Relaxed structures from a DFT study of Li on Zn's site next to N on O's site in InGaZnO4 (P2/m)

They can include metastable forms and reference structures, such as a clean host or a free molecule. Learned potentials proposed many of the starting structures, and made any amorphous part.

A periodic cell (Ga24In24LiNO95Zn23, charge +3, net moment 1 μB), relaxed in HSE06:
168
Lattice="-9.4983 3.2922 -8.6329 -2.0037 -9.8765 8.6329 -7.7547 6.5843 8.6329" pbc="T T T"
O -8.571 3.248 -5.368
O -11.486 4.984 -5.377
In -10.5 0 -4.32
In -10.495 3.282 -4.332
In -7.65 1.645 -4.216
O -6.662 -0.01 -3.278
O -12.403 3.303 -3.304
O -9.554 -1.638 -3.194
O -9.568 1.653 -3.177
Zn -12.449 -0.007 -1.327
Zn -6.701 0.011 -1.284
Zn -12.483 3.3 -1.31
Zn -6.683 3.302 -1.301
Ga -9.537 4.842 -1.321
Ga -15.636 8.23 -1.257
Ga -9.558 -1.633 -1.247
Ga -9.566 1.635 -1.222
Ga -3.82 1.667 -1.212
O -10.495 3.277 -1.056
O -10.485 -3.283 -1.033
O -10.476 0.001 -1.03
O -4.711 0.018 -1.035
O -7.718 -1.642 -0.927
O -13.461 1.629 -0.914
O -7.719 1.671 -0.929
O -13.549 4.869 -0.86
Li -13.104 6.54 -0.668
O -15.069 8.201 0.628
O -9.588 5.017 0.813
O -9.53 -4.967 0.886
O -9.538 -1.634 0.915
O -3.796 -1.646 0.92
O -9.541 1.674 0.93
O -6.791 -3.311 1.016
O -6.798 0.008 1.024
O -3.818 1.659 0.986
O -15.342 4.927 0.989
O -12.539 -3.291 1.145
O -12.547 -0.011 1.089
O -1.064 0.016 1.105
O -12.549 3.272 1.095
O -6.786 3.318 1.07
O -12.594 6.618 1.052
Ga -7.691 -4.956 1.198
Zn -10.541 -3.288 1.246
Ga -7.698 -1.65 1.219
Ga -13.456 -1.646 1.242
Ga -7.698 1.657 1.242
Zn -10.578 -6.572 1.29
Zn -4.811 -3.298 1.314
Ga -1.964 -1.638 1.271
Zn -10.56 0.01 1.31
Zn -4.827 -0.011 1.314
Ga -13.461 1.625 1.262
Zn -10.569 3.318 1.308
Ga -13.501 4.882 1.284
Zn -16.327 6.566 1.323
O -7.65 -5.014 3.13
O -10.49 -3.311 3.244
O -13.454 -1.663 3.247
O -7.673 -1.657 3.165
O -1.961 -1.641 3.212
O -13.471 1.619 3.227
O -7.663 1.656 3.19
O -7.68 4.934 3.2
O -13.448 4.956 3.213
O -4.845 -3.304 3.297
O -10.582 0.005 3.298
O -4.865 -0.049 3.303
O -16.369 3.287 3.332
O -10.585 3.319 3.297
O -16.333 6.632 3.296
O -10.632 6.584 3.337
O -13.462 8.246 3.296
O -4.748 3.299 3.443
In -12.356 -3.292 4.151
In -9.572 -4.969 4.26
In -3.87 -4.946 4.276
In -6.732 -3.305 4.279
In -3.879 -1.678 4.343
In -15.359 -1.572 4.27
In -9.572 -1.638 4.279
In -12.47 0.012 4.315
In -6.753 -0.023 4.312
In -3.906 1.546 4.292
In -15.387 1.665 4.344
In -9.609 1.655 4.282
In -12.499 3.292 4.303
In -6.738 3.28 4.326
In -15.388 4.945 4.313
In -9.628 4.935 4.337
In -6.726 -6.575 4.401
In -12.503 6.561 4.419
O -8.648 -6.571 5.342
O -2.917 -6.587 5.306
O -8.62 -3.319 5.278
O -2.901 -3.317 5.323
O -8.639 0.013 5.305
O -14.398 3.295 5.322
O -8.628 3.3 5.32
O -11.517 -4.949 5.394
O -5.779 -4.935 5.443
O -5.803 -1.664 5.447
O -11.492 -1.639 5.402
O -14.411 -0.036 5.385
O -5.785 1.641 5.443
O -11.532 1.666 5.425
O -5.789 -8.23 5.473
O -17.337 1.629 5.452
O -11.544 4.924 5.467
O -14.05 -3.193 5.589
N -13.785 -2.762 6.797
Zn -2.956 -6.566 7.279
Zn -8.669 -3.312 7.257
O -12.587 -3.207 7.307
Ga -11.469 -1.547 7.331
Zn -8.684 0.002 7.292
Zn -14.312 0.163 7.309
Zn -14.444 3.327 7.302
Zn -8.77 3.284 7.299
Zn -8.802 6.634 7.288
Ga -5.798 -4.938 7.384
Ga -5.8 -1.669 7.394
Ga -5.847 1.579 7.388
Ga -17.336 1.656 7.382
Ga -11.521 1.703 7.365
Ga -11.562 4.951 7.419
O -6.716 -6.566 7.602
O -6.712 -3.313 7.613
O -18.339 0.035 7.632
O -6.737 -0.041 7.595
O -12.396 0.051 7.557
O -6.797 3.229 7.609
O -12.467 3.302 7.595
O -9.728 -4.927 7.69
O -9.67 -1.663 7.679
O -9.704 1.637 7.712
O -15.481 1.653 7.677
O -9.713 4.957 7.708
O -3.986 -8.184 7.756
O -3.969 -4.947 7.752
O -11.573 -1.704 9.444
O -14.558 -0.106 9.458
O -5.803 -4.941 9.643
O -5.801 -1.651 9.579
O -11.546 1.638 9.568
O -8.806 -3.293 9.688
O -8.818 -0.011 9.673
O -8.8 3.31 9.688
Ga -3.976 -8.212 9.891
Ga -9.727 -4.919 9.853
Zn -6.827 -3.287 9.941
Ga -9.717 -1.657 9.853
Zn -12.532 -0.019 9.934
Ga -9.703 1.647 9.88
Zn -6.819 -6.569 10
Zn -12.611 -3.282 10.027
Zn -6.845 -0.029 9.975
Ga -15.41 -1.636 10.117
O -9.746 -1.639 11.799
O -9.697 1.649 11.82
O -12.637 -0.027 11.906
O -6.876 -3.273 11.965
In -8.781 -3.262 12.91
In -11.643 -1.643 12.944
In -8.768 0.008 12.944
O -10.651 -3.292 13.947
O -7.694 -4.948 14.205

A periodic cell (Ga24In24LiNO95Zn23, charge +3, net moment 1 μB), relaxed in HSE06:
168
Lattice="-9.4983 3.2922 -8.6329 -2.0037 -9.8765 8.6329 -7.7547 6.5843 8.6329" pbc="T T T"
O -8.581 3.26 -5.353
O -11.48 4.991 -5.363
In -10.495 -0.007 -4.33
In -10.496 3.28 -4.328
In -7.644 1.639 -4.232
O -6.658 -0.012 -3.281
O -12.403 3.301 -3.317
O -9.551 -1.644 -3.199
O -9.563 1.647 -3.182
Ga -9.55 -1.655 -1.251
Zn -12.441 -0.027 -1.335
Zn -6.695 -0.008 -1.288
Zn -12.479 3.255 -1.33
Zn -6.656 3.27 -1.315
Ga -9.487 4.78 -1.306
Ga -15.592 8.209 -1.261
Ga -9.554 1.605 -1.229
Ga -3.806 1.654 -1.225
O -10.489 3.245 -1.058
O -10.474 -3.301 -1.039
O -10.469 -0.02 -1.032
O -4.704 0.011 -1.038
O -7.711 -1.662 -0.933
O -13.456 1.605 -0.921
O -7.71 1.655 -0.935
O -13.519 4.834 -0.866
Li -12.468 6.186 -0.665
O -9.59 5.029 0.75
O -15.098 8.206 0.652
O -9.525 -4.979 0.885
O -9.533 -1.652 0.915
O -3.789 -1.655 0.915
O -9.533 1.662 0.927
O -6.786 -3.331 1.006
O -6.795 -0.008 1.017
O -3.805 1.647 0.992
O -15.336 4.927 0.97
O -12.531 -3.302 1.131
O -12.539 -0.021 1.078
O -1.052 0.011 1.106
O -12.543 3.264 1.093
O -6.782 3.303 1.067
O -12.566 6.58 1.065
Ga -7.682 -4.983 1.181
Ga -13.448 -1.656 1.234
Ga -7.693 -1.669 1.215
Ga -7.691 1.642 1.242
Zn -10.564 -6.588 1.291
Zn -10.535 -3.305 1.252
Zn -4.807 -3.306 1.305
Ga -1.957 -1.644 1.266
Zn -10.552 -0.005 1.304
Zn -4.823 -0.021 1.303
Ga -13.454 1.616 1.251
Zn -10.567 3.303 1.3
Ga -13.508 4.869 1.289
Zn -16.32 6.568 1.314
O -7.647 -5.023 3.119
O -13.446 -1.664 3.23
O -7.67 -1.668 3.162
O -1.956 -1.644 3.208
O -13.462 1.624 3.209
O -7.657 1.646 3.187
O -13.451 4.949 3.212
O -7.69 4.931 3.179
O -10.504 -3.322 3.254
O -4.841 -3.313 3.29
O -4.867 -0.061 3.293
O -10.577 -0.002 3.291
O -16.365 3.292 3.319
O -10.575 3.321 3.284
O -16.329 6.626 3.291
O -10.619 6.576 3.345
O -13.46 8.228 3.267
O -4.753 3.295 3.421
In -12.37 -3.283 4.175
In -15.368 -1.561 4.238
In -9.568 -4.97 4.257
In -3.866 -4.954 4.268
In -6.728 -3.315 4.272
In -3.876 -1.687 4.33
In -9.571 -1.645 4.276
In -12.469 0.015 4.298
In -6.749 -0.031 4.315
In -3.915 1.54 4.268
In -15.384 1.67 4.325
In -9.603 1.65 4.274
In -12.494 3.289 4.295
In -6.733 3.278 4.318
In -15.385 4.941 4.316
In -9.622 4.927 4.345
In -6.724 -6.587 4.371
In -12.502 6.556 4.409
O -8.642 -6.58 5.329
O -2.911 -6.591 5.303
O -8.616 -3.327 5.274
O -2.896 -3.323 5.315
O -14.411 -0.005 5.34
O -8.637 0.005 5.301
O -14.393 3.292 5.317
O -8.622 3.292 5.313
O -11.537 -4.925 5.438
O -5.778 -4.948 5.432
O -5.797 -1.673 5.44
O -11.489 -1.643 5.399
O -17.33 1.629 5.441
O -5.772 1.64 5.435
O -11.523 1.666 5.411
O -5.788 -8.235 5.462
O -11.54 4.92 5.461
O -14.148 -3.06 5.574
N -13.838 -2.469 6.701
Zn -2.945 -6.581 7.279
Zn -8.662 -3.312 7.254
O -12.744 -3.075 7.309
Ga -11.47 -1.536 7.332
Zn -8.67 0.002 7.289
Zn -14.311 0.103 7.278
Zn -14.441 3.299 7.298
Zn -8.754 3.28 7.296
Zn -8.778 6.62 7.288
Ga -5.791 -4.946 7.371
Ga -5.796 -1.669 7.388
Ga -17.324 1.638 7.373
Ga -5.813 1.597 7.386
Ga -11.514 1.705 7.353
Ga -11.554 4.945 7.414
O -6.7 -6.58 7.604
O -6.704 -3.319 7.605
O -18.315 0.016 7.615
O -6.718 -0.031 7.58
O -12.39 0.062 7.553
O -6.786 3.225 7.596
O -12.461 3.298 7.588
O -3.976 -8.201 7.748
O -9.685 -4.955 7.685
O -3.964 -4.961 7.742
O -9.669 -1.666 7.666
O -15.469 1.617 7.67
O -9.698 1.635 7.706
O -9.705 4.95 7.703
O -11.559 -1.705 9.443
O -14.554 -0.137 9.449
O -5.796 -4.946 9.636
O -5.794 -1.652 9.564
O -11.539 1.634 9.568
O -8.803 -3.297 9.667
O -8.81 -0.015 9.661
O -8.793 3.305 9.684
Ga -9.712 -4.927 9.842
Ga -3.965 -8.22 9.889
Zn -6.821 -3.29 9.922
Ga -9.706 -1.658 9.851
Zn -12.534 -0.021 9.922
Ga -9.697 1.642 9.873
Zn -6.81 -6.579 9.985
Zn -6.838 -0.028 9.961
Zn -12.577 -3.271 10.057
Ga -15.411 -1.679 10.076
O -9.74 -1.645 11.794
O -9.69 1.642 11.814
O -6.886 -3.265 11.939
O -12.628 -0.036 11.896
In -8.777 -3.269 12.912
In -11.635 -1.646 12.948
In -8.762 0.002 12.938
O -10.645 -3.296 13.946
O -7.708 -4.941 14.179

A periodic cell (Ga24In24LiNO95Zn23, charge -1, net moment 1 μB), relaxed in HSE06:
168
Lattice="-9.4983 3.2922 -8.6329 -2.0037 -9.8765 8.6329 -7.7547 6.5843 8.6329" pbc="T T T"
O -11.456 4.952 -5.439
O -8.599 3.296 -5.319
In -10.503 -0.001 -4.337
In -7.625 1.641 -4.326
In -10.506 3.29 -4.326
O -6.647 -0.003 -3.31
O -12.403 3.299 -3.31
O -9.553 -1.647 -3.192
O -9.553 1.644 -3.193
Ga -9.554 -1.648 -1.252
Zn -12.443 0.001 -1.33
Zn -6.687 -0.005 -1.322
Ga -9.552 1.644 -1.252
Zn -12.446 3.296 -1.324
Zn -6.693 3.29 -1.322
Zn -12.446 6.587 -1.321
Ga -3.8 1.642 -1.239
Ga -9.553 4.938 -1.248
Ga -15.311 8.209 -1.242
O -10.462 -3.295 -1.037
O -10.463 -0.002 -1.041
O -4.71 -0.001 -1.045
O -10.462 3.291 -1.047
O -7.714 -1.651 -0.928
O -13.463 1.646 -0.93
O -7.711 1.642 -0.934
O -13.459 4.94 -0.93
O -9.543 -4.939 0.935
O -9.545 -1.644 0.935
O -3.823 -1.633 0.946
O -9.543 1.647 0.925
O -3.797 1.656 0.932
O -15.277 4.929 0.947
O -9.541 4.936 0.923
O -12.543 -3.285 1.044
O -6.795 -3.295 1.047
O -12.541 0.003 1.045
O -6.797 -0.002 1.037
O -12.538 3.29 1.039
O -6.794 3.291 1.032
O -12.533 6.583 1.047
O -15.277 8.239 0.951
O -1.042 0.025 1.061
Ga -7.702 -4.941 1.246
Ga -13.453 -1.641 1.244
Ga -7.702 -1.649 1.244
Ga -1.961 -1.634 1.189
Ga -13.453 1.649 1.244
Ga -7.703 1.644 1.25
Ga -13.446 4.937 1.246
Zn -10.567 -6.593 1.319
Zn -10.561 -3.293 1.322
Zn -4.806 -3.295 1.322
Zn -10.56 0.004 1.33
Zn -4.819 0.007 1.324
Zn -10.56 3.291 1.33
Zn -16.323 6.584 1.258
O -7.701 -4.941 3.195
O -13.454 -1.641 3.19
O -7.701 -1.648 3.191
O -1.96 -1.63 3.2
O -13.455 1.648 3.189
O -7.695 1.638 3.185
O -13.444 4.937 3.195
O -7.695 4.947 3.186
O -13.44 8.226 3.198
O -10.604 -3.29 3.312
O -4.858 -3.295 3.315
O -10.6 0.01 3.317
O -4.857 0.005 3.313
O -16.356 3.289 3.312
O -10.617 3.292 3.309
O -4.866 3.297 3.318
O -16.345 6.584 3.313
O -10.597 6.571 3.325
In -6.752 -6.588 4.322
In -9.63 -4.94 4.317
In -3.872 -4.942 4.306
In -12.506 -3.29 4.317
In -6.752 -3.292 4.317
In -15.384 -1.642 4.316
In -9.628 -1.642 4.318
In -3.873 -1.644 4.306
In -12.502 0.006 4.319
In -6.753 0.002 4.319
In -15.382 1.649 4.317
In -9.621 1.661 4.342
In -3.883 1.65 4.32
In -12.503 3.293 4.324
In -15.38 4.941 4.305
In -9.621 4.92 4.348
In -12.499 6.578 4.327
In -6.767 3.293 4.35
O -8.654 -6.589 5.321
O -2.904 -6.59 5.328
O -14.405 -3.285 5.321
O -8.652 -3.294 5.319
O -2.902 -3.293 5.32
O -14.405 0.004 5.318
O -8.65 -0.006 5.323
O -14.407 3.295 5.321
O -8.652 3.289 5.303
O -5.804 -8.233 5.448
O -11.559 -4.94 5.437
O -5.803 -4.94 5.442
O -11.557 -1.647 5.436
O -5.804 -1.646 5.441
O -17.309 1.648 5.443
O -11.562 1.644 5.444
O -5.798 1.639 5.438
O -11.559 4.936 5.451
Li -8.69 3.291 7.202
Zn -2.946 -6.592 7.312
Zn -8.698 -3.284 7.31
Zn -14.443 -0.001 7.309
Zn -8.706 0.043 7.317
Zn -14.44 3.289 7.311
Zn -8.705 6.539 7.324
Ga -5.806 -4.937 7.386
Ga -11.556 -1.644 7.386
Ga -5.809 -1.635 7.387
Ga -17.311 1.637 7.39
Ga -11.535 1.65 7.397
Ga -5.814 1.67 7.391
Ga -11.533 4.929 7.402
O -6.714 -6.583 7.586
O -12.465 -3.292 7.58
O -6.714 -3.289 7.587
O -18.215 -0.007 7.596
O -12.466 -0.003 7.581
O -6.715 0.009 7.591
O -12.468 3.289 7.595
O -6.698 3.294 7.586
O -3.962 -8.236 7.705
O -9.715 -4.937 7.692
O -3.964 -4.937 7.706
O -15.462 -1.643 7.704
O -9.716 -1.639 7.693
O -15.467 1.644 7.703
O -9.716 1.663 7.731
O -9.714 4.918 7.736
O -5.798 -4.936 9.564
O -11.549 -1.657 9.565
O -5.796 -1.644 9.561
O -11.577 1.626 9.58
O -8.795 -3.296 9.665
O -14.545 0 9.682
O -8.797 -0.027 9.689
Ga -9.716 1.631 9.819
N -8.78 3.291 9.789
Ga -3.957 -8.222 9.878
Ga -9.705 -4.94 9.885
Ga -9.707 -1.654 9.879
Ga -15.45 -1.647 9.881
Zn -6.821 -6.58 9.966
Zn -12.562 -3.3 9.972
Zn -6.816 -3.287 9.954
Zn -12.571 -0.012 9.963
Zn -6.821 0.009 9.951
O -9.71 -1.657 11.828
O -9.715 1.629 11.833
O -6.857 -3.286 11.94
O -12.61 -0.014 11.954
In -8.762 0.001 12.941
In -8.758 -3.294 12.954
In -11.631 -1.656 12.963
O -10.653 -3.293 13.966
O -7.799 -4.926 14.07

A periodic cell (Ga24In24LiNO95Zn23, charge -2), relaxed in HSE06:
168
Lattice="-9.4983 3.2922 -8.6329 -2.0037 -9.8765 8.6329 -7.7547 6.5843 8.6329" pbc="T T T"
O -11.452 4.97 -5.441
O -8.598 3.306 -5.319
In -10.542 -0.004 -4.827
In -7.632 1.638 -4.295
In -10.512 3.298 -4.295
O -9.563 -1.642 -3.257
O -6.623 -0.006 -3.284
O -12.425 3.332 -3.278
O -9.561 1.64 -3.249
Zn -12.408 0.001 -1.449
Ga -9.561 -1.634 -1.35
Zn -6.689 -0.004 -1.307
Ga -9.558 1.633 -1.338
Zn -12.448 3.296 -1.304
Zn -6.695 3.287 -1.316
Zn -12.446 6.587 -1.324
Ga -3.804 1.641 -1.243
Ga -9.553 4.933 -1.242
Ga -15.31 8.213 -1.23
O -10.451 -3.28 -1.054
O -10.453 3.279 -1.06
O -10.458 -0.003 -1.032
O -4.711 0.005 -1.038
O -13.445 1.616 -0.953
O -7.73 1.644 -0.951
O -7.737 -1.649 -0.944
O -13.456 4.948 -0.921
O -9.547 -4.938 0.925
O -3.828 -1.642 0.911
O -9.543 1.65 0.949
O -3.797 1.653 0.945
O -15.283 4.925 0.926
O -9.544 4.933 0.92
O -15.278 8.244 0.924
O -12.543 -3.283 1.024
O -6.8 -3.289 1.038
O -9.548 -1.644 0.968
O -6.801 -0.001 1.023
O -1.034 0.022 1.021
O -12.538 3.287 1.022
O -6.795 3.287 1.026
O -12.534 0.003 1.07
O -12.536 6.587 1.056
Ga -7.703 -4.94 1.236
Ga -1.939 -1.681 1.158
Ga -13.443 -1.633 1.237
Ga -7.715 -1.646 1.24
Ga -13.443 1.64 1.239
Ga -13.455 4.939 1.249
Zn -16.382 6.585 1.216
Zn -10.573 -6.597 1.328
Zn -10.557 -3.285 1.313
Zn -4.802 -3.297 1.323
Zn -10.553 0.005 1.311
Zn -4.811 -0.005 1.33
Ga -7.714 1.642 1.253
Zn -10.558 3.282 1.334
O -7.703 -4.941 3.185
O -13.457 -1.642 3.185
O -7.694 -1.644 3.192
O -2.054 -1.459 3.189
O -7.692 1.638 3.191
O -13.455 1.653 3.185
O -13.436 4.925 3.192
O -7.698 4.939 3.186
O -13.44 8.231 3.202
O -10.606 -3.29 3.307
O -4.864 -3.299 3.31
O -10.598 0.013 3.319
O -4.874 0.013 3.315
O -16.357 3.276 3.304
O -10.619 3.294 3.315
O -4.87 3.301 3.316
O -16.216 6.586 3.301
O -10.597 6.566 3.327
In -6.756 -6.591 4.319
In -3.873 -4.958 4.321
In -9.631 -4.94 4.309
In -12.507 -3.287 4.312
In -6.749 -3.293 4.305
In -15.386 -1.642 4.316
In -9.626 -1.641 4.306
In -3.874 -1.633 4.319
In -12.501 0.007 4.309
In -6.755 0.004 4.332
In -15.384 1.65 4.304
In -9.623 1.659 4.348
In -3.885 1.653 4.316
In -12.504 3.293 4.335
In -15.386 4.941 4.323
In -12.504 6.575 4.325
In -6.769 3.291 4.36
In -9.625 4.917 4.364
O -2.832 -3.296 5.211
O -8.65 -6.58 5.326
O -14.406 -3.279 5.319
O -8.65 -3.296 5.31
O -14.406 0.007 5.309
O -8.652 -0.012 5.328
O -14.412 3.289 5.321
O -8.653 3.285 5.313
O -5.81 -8.235 5.448
O -2.925 -6.624 5.361
O -11.555 -4.928 5.444
O -5.807 -4.94 5.443
O -11.56 -1.65 5.428
O -5.8 -1.655 5.442
O -17.303 1.638 5.443
O -11.567 1.64 5.443
O -5.797 1.645 5.445
O -11.562 4.938 5.454
Li -8.698 3.289 7.241
Zn -2.95 -6.591 7.333
Zn -8.699 -3.287 7.301
Zn -14.443 -0.003 7.303
Zn -8.706 0.035 7.331
Zn -14.448 3.295 7.312
Zn -8.707 6.541 7.338
Ga -5.799 -4.935 7.387
Ga -11.558 -1.649 7.378
Ga -5.797 -1.642 7.389
Ga -17.31 1.641 7.391
Ga -11.541 1.647 7.405
Ga -5.813 1.67 7.403
Ga -11.539 4.929 7.413
O -6.712 -6.581 7.59
O -12.467 -3.296 7.585
O -6.716 -3.291 7.588
O -18.213 -0.001 7.58
O -12.471 -0.014 7.568
O -6.705 0 7.573
O -12.48 3.288 7.57
O -6.7 3.296 7.586
O -3.973 -8.235 7.708
O -9.714 -4.938 7.696
O -3.951 -4.908 7.683
O -9.722 -1.653 7.677
O -15.456 -1.643 7.693
O -15.465 1.642 7.703
O -9.718 1.662 7.713
O -9.716 4.913 7.719
O -5.784 -1.645 9.547
O -11.584 1.629 9.537
O -5.789 -4.938 9.553
O -11.545 -1.656 9.567
O -8.79 -0.032 9.642
O -8.795 -3.297 9.664
O -14.545 -0.001 9.68
Ga -9.695 1.672 9.786
Ga -3.954 -8.235 9.879
Ga -9.706 -4.941 9.885
Zn -6.814 -3.287 9.944
Ga -15.458 -1.647 9.891
Ga -9.704 -1.647 9.888
Zn -6.818 -6.582 9.965
Zn -12.563 -3.297 9.974
Zn -12.562 -0.005 9.968
Zn -6.825 0.01 9.953
N -8.805 3.287 10.093
O -9.708 -1.678 11.831
O -9.811 1.451 11.817
O -6.858 -3.292 11.931
O -12.624 -0.025 11.955
In -8.76 -3.301 12.956
In -11.633 -1.661 12.966
In -8.769 -0.011 12.968
O -10.654 -3.3 13.971
O -7.798 -4.928 14.071

A periodic cell (Ga24In24LiNO95Zn23, charge +3, net moment 1 μB), relaxed in DD-r2SCAN (24.7% exact exchange):
168
Lattice="-9.4467 3.2725 -8.5453 -1.9887 -9.8174 8.5453 -7.7065 6.545 8.5453" pbc="T T T"
O -8.534 3.243 -5.306
O -11.424 4.964 -5.321
In -10.441 0.001 -4.288
In -10.441 3.267 -4.29
In -7.606 1.637 -4.183
O -12.335 3.287 -3.281
O -9.503 -1.627 -3.165
O -6.629 -0.006 -3.242
O -9.518 1.647 -3.148
Zn -12.371 -0.02 -1.314
Zn -6.662 0.001 -1.266
Zn -12.408 3.241 -1.309
Zn -6.629 3.266 -1.29
Ga -9.456 4.787 -1.298
Ga -9.502 -1.634 -1.235
Ga -9.509 1.612 -1.213
Ga -3.794 1.652 -1.198
Ga -15.506 8.167 -1.249
O -10.417 -3.273 -1.026
O -10.413 -0.008 -1.021
O -4.683 0.017 -1.027
O -10.433 3.245 -1.047
O -7.673 -1.645 -0.926
O -13.384 1.603 -0.914
O -7.675 1.655 -0.928
O -13.448 4.814 -0.864
Li -12.391 6.146 -0.665
O -15.009 8.164 0.641
O -9.543 5.012 0.749
O -9.472 -4.945 0.876
O -9.481 -1.631 0.905
O -3.772 -1.637 0.906
O -9.484 1.664 0.918
O -6.754 -3.304 0.994
O -6.761 0.001 1.002
O -3.788 1.644 0.973
O -6.752 3.295 1.048
O -15.251 4.907 0.957
O -12.461 -3.275 1.12
O -12.469 -0.012 1.061
O -1.05 0.017 1.086
O -12.476 3.254 1.078
O -12.498 6.549 1.051
Ga -7.64 -4.948 1.164
Zn -10.476 -3.278 1.226
Ga -7.651 -1.651 1.197
Ga -13.371 -1.637 1.214
Ga -1.949 -1.628 1.243
Ga -13.378 1.615 1.233
Ga -7.652 1.642 1.221
Zn -10.506 -6.547 1.269
Zn -4.787 -3.28 1.282
Zn -10.497 0.005 1.283
Zn -4.802 -0.014 1.286
Zn -10.511 3.298 1.278
Ga -13.434 4.849 1.27
Zn -16.23 6.542 1.292
O -7.603 -4.989 3.085
O -7.627 -1.65 3.126
O -7.617 1.643 3.149
O -7.652 4.909 3.143
O -10.437 -3.294 3.21
O -13.37 -1.645 3.191
O -1.948 -1.628 3.169
O -13.388 1.619 3.174
O -10.518 3.309 3.248
O -13.376 4.929 3.177
O -13.385 8.187 3.238
O -4.816 -3.285 3.251
O -10.521 0.004 3.256
O -4.84 -0.049 3.258
O -16.273 3.279 3.279
O -10.564 6.545 3.315
O -16.237 6.596 3.253
O -4.73 3.28 3.376
In -12.298 -3.26 4.11
In -9.516 -4.934 4.212
In -3.847 -4.918 4.222
In -6.692 -3.288 4.226
In -9.518 -1.629 4.232
In -15.282 -1.548 4.183
In -3.892 1.544 4.233
In -9.552 1.647 4.229
In -12.425 3.276 4.249
In -6.688 -6.541 4.335
In -3.857 -1.668 4.285
In -12.4 0.019 4.26
In -6.713 -0.022 4.271
In -15.298 1.665 4.28
In -6.698 3.265 4.27
In -15.3 4.918 4.27
In -9.571 4.905 4.304
In -12.435 6.525 4.371
O -8.568 -3.3 5.223
O -8.591 0.013 5.25
O -8.596 -6.531 5.282
O -2.896 -6.542 5.252
O -2.882 -3.296 5.263
O -11.43 -1.637 5.346
O -14.333 -0.008 5.29
O -14.313 3.278 5.264
O -8.574 3.279 5.262
O -5.757 -8.178 5.416
O -11.474 -4.887 5.368
O -5.746 -4.909 5.381
O -5.767 -1.655 5.387
O -17.234 1.627 5.385
O -5.744 1.639 5.382
O -11.461 1.662 5.36
O -11.478 4.894 5.41
O -14.066 -3.065 5.508
N -13.738 -2.465 6.621
Zn -2.927 -6.533 7.213
Zn -8.611 -3.287 7.188
O -12.653 -3.088 7.24
Zn -8.621 0.009 7.222
Zn -14.235 0.106 7.213
Zn -14.358 3.286 7.229
Zn -8.706 3.267 7.229
Zn -8.728 6.589 7.226
Ga -5.761 -4.908 7.305
Ga -5.766 -1.651 7.318
Ga -11.407 -1.53 7.262
Ga -17.228 1.636 7.301
Ga -5.787 1.597 7.317
Ga -11.454 1.696 7.286
Ga -11.494 4.92 7.344
O -6.667 -6.529 7.531
O -6.666 -3.291 7.533
O -18.209 0.023 7.536
O -6.681 -0.023 7.507
O -12.322 0.06 7.473
O -6.75 3.215 7.519
O -12.393 3.283 7.516
O -9.647 -4.91 7.602
O -9.615 -1.65 7.586
O -15.383 1.616 7.588
O -9.647 1.631 7.627
O -9.654 4.927 7.624
O -3.955 -8.141 7.669
O -3.943 -4.925 7.665
O -11.495 -1.69 9.342
O -14.472 -0.132 9.346
O -5.762 -4.909 9.54
O -5.76 -1.634 9.468
O -11.474 1.628 9.468
O -8.755 -3.271 9.565
O -8.761 -0.009 9.559
O -8.743 3.292 9.58
Ga -9.663 -4.888 9.735
Ga -9.651 -1.642 9.744
Ga -3.942 -8.164 9.78
Zn -6.786 -3.261 9.811
Zn -12.465 -0.016 9.814
Zn -6.801 -0.02 9.849
Ga -9.641 1.639 9.764
Zn -6.777 -6.531 9.873
Zn -12.512 -3.243 9.952
Ga -15.321 -1.663 9.973
O -9.687 -1.629 11.67
O -9.635 1.639 11.688
O -6.847 -3.237 11.811
O -12.557 -0.031 11.773
In -8.727 -3.243 12.778
In -11.568 -1.629 12.823
In -8.711 0.009 12.803
O -10.581 -3.27 13.81
O -7.657 -4.906 14.031
